Relaxed structures from a DFT study of the reaction PH2C(CH3)3(g) → PH2* + C(CH3)3* (dissociative adsorption) at two bonded surface atoms (bare Si and bare Si) on otherwise H-covered Si(110)

They can include metastable forms and reference structures, such as a clean host or a free molecule. Learned potentials proposed many of the starting structures, and made any amorphous part.

A slab (C4H33PSi60), relaxed in r2SCAN+rVV10 with the first 24 atoms held:
98
Lattice="11.5311 0 0 0 10.8716 0 0 0 25" pbc="T T F"
H 0 0.499 6
H 3.844 0.499 6
H 7.687 0.499 6
H 1.922 3.578 6
H 5.766 3.578 6
H 9.609 3.578 6
H 0 5.934 6
H 3.844 5.934 6
H 7.687 5.934 6
H 1.922 9.014 6
H 5.766 9.014 6
H 9.609 9.014 6
Si 0 1.359 7.217
Si 3.844 1.359 7.217
Si 7.687 1.359 7.217
Si 1.922 2.718 7.217
Si 5.766 2.718 7.217
Si 9.609 2.718 7.217
Si 0 6.795 7.217
Si 3.844 6.795 7.217
Si 7.687 6.795 7.217
Si 1.922 8.154 7.217
Si 5.766 8.154 7.217
Si 9.609 8.154 7.217
Si 3.85 0.004 9.136
Si 7.676 0 9.123
Si 1.932 4.087 9.119
Si 9.605 4.084 9.122
Si 0.002 5.43 9.118
Si 3.852 5.438 9.133
Si 7.678 5.433 9.131
Si 1.93 9.509 9.134
Si 5.762 9.507 9.131
Si 9.602 9.515 9.123
Si 0.004 10.865 9.123
Si 5.761 4.067 9.165
Si 0.016 1.39 11.011
Si 7.67 1.374 11.025
Si 1.942 2.734 11.032
Si 9.601 2.711 11.024
Si 11.527 6.789 11.029
Si 1.927 8.136 11.049
Si 9.6 8.137 11.025
Si 3.852 1.363 11.062
Si 5.761 2.743 11.14
Si 3.853 6.775 11.069
Si 7.673 6.773 11.063
Si 5.762 8.148 11.052
Si 0.015 0.025 12.903
Si 7.686 0.011 12.919
Si 9.595 4.046 12.949
Si 11.51 5.397 12.92
Si 9.632 9.567 12.878
Si 1.926 4.082 12.956
Si 3.858 5.436 13.017
Si 7.687 5.417 13
Si 1.908 9.511 12.954
Si 5.767 9.525 12.958
Si 3.83 10.865 12.976
Si 5.764 4.042 13.163
Si 11.518 1.343 14.833
Si 1.895 2.695 14.844
Si 11.495 6.764 14.8
Si 7.793 6.911 14.804
Si 1.855 8.114 14.84
Si 9.683 8.244 14.774
Si 3.803 1.317 14.916
Si 7.686 1.308 14.863
Si 9.597 2.675 14.854
Si 3.843 6.873 14.888
Si 5.818 8.163 14.87
Si 5.744 2.617 15.134
H 7.813 0.331 15.987
H 11.513 0.453 16.034
H 11.441 5.937 16.045
H 9.707 9.076 16.015
H 9.63 3.548 16.068
H 1.816 3.569 16.051
H 3.814 6.041 16.124
H 8.013 6.207 16.086
H 1.666 8.905 16.085
H 5.905 9.025 16.087
H 3.735 9.695 16.216
H 6.064 5.361 16.558
H 2.212 0.073 16.83
P 3.631 0.086 16.841
H 7.557 4.432 16.76
C 5.753 3.257 16.996
H 3.793 4.226 16.952
C 6.535 4.551 17.116
C 4.347 3.499 17.544
H 7.52 2.133 17.63
H 3.753 2.587 17.611
H 6.014 1.214 17.786
C 6.456 2.207 17.866
H 6.583 4.863 18.167
H 4.435 3.9 18.561
H 6.374 2.521 18.913
